Relaxed surfaces of ICs2In2Sb2 (Immm)

Miller indices refer to the conventional cell with roughly a = 5.1 Å, b = 4.6 Å, c = 24.2 Å. A slab's termination, or an adsorbate's site, needn't be the most stable one. Unless it was free, the lattice is the bulk crystal's, which may come from another functional.

A (015) slab (8 Cs, 4 I, 8 In and 8 Sb atoms), relaxed in r2SCAN+rVV10:
28
Lattice="4.9793 0 0 -2.4897 16.907 0 0 0 28.0974" pbc="T T F"
In 0 12.667 7.886
Sb 0 9.723 8.518
Cs 2.49 6.37 8.977
Sb 2.49 13.783 9.046
I 0 3.177 9.179
Cs 2.49 0.109 9.272
In 2.49 10.941 9.594
In 0 9.331 11.411
Sb 0 6.417 12.081
Cs 2.49 3.178 12.345
Cs 0 13.712 12.435
I 2.49 16.863 12.405
Sb 2.49 10.525 12.529
In 2.49 7.65 13.125
In 0 5.962 14.973
Sb 0 3.086 15.568
I 2.49 13.655 15.692
Cs 0 16.807 15.663
Cs 0 10.434 15.752
Sb 2.49 7.194 16.016
In 2.49 4.281 16.687
In 0 2.671 18.504
Cs 0 13.503 18.826
I 2.49 10.435 18.919
Cs 0 7.241 19.121
Sb 2.49 16.736 19.051
Sb 2.49 3.889 19.58
In 2.49 0.945 20.211
